Relaxed surfaces of Ge3N4 (P-3m1)

Miller indices refer to the conventional cell with roughly a = 3.0 Å, c = 9.7 Å. A slab's termination, or an adsorbate's site, needn't be the most stable one. Unless it was free, the lattice is the bulk crystal's, which may come from another functional.

A (0001) slab (6 Ge and 8 N atoms), relaxed in r2SCAN:
14
Lattice="3.035 0 0 -1.5175 2.6284 0 0 0 30.6658" pbc="T T F"
N 0 1.752 6.948
Ge 1.517 0.876 7.533
N 1.517 0.876 9.396
Ge 0 0 10.409
N 0 1.752 11.422
Ge 0 1.752 13.285
N 1.517 0.876 13.865
N 0 1.752 16.801
Ge 1.517 0.876 17.381
N 1.517 0.876 19.244
Ge 0 0 20.256
N 0 1.752 21.27
Ge 0 1.752 23.133
N 1.517 0.876 23.717
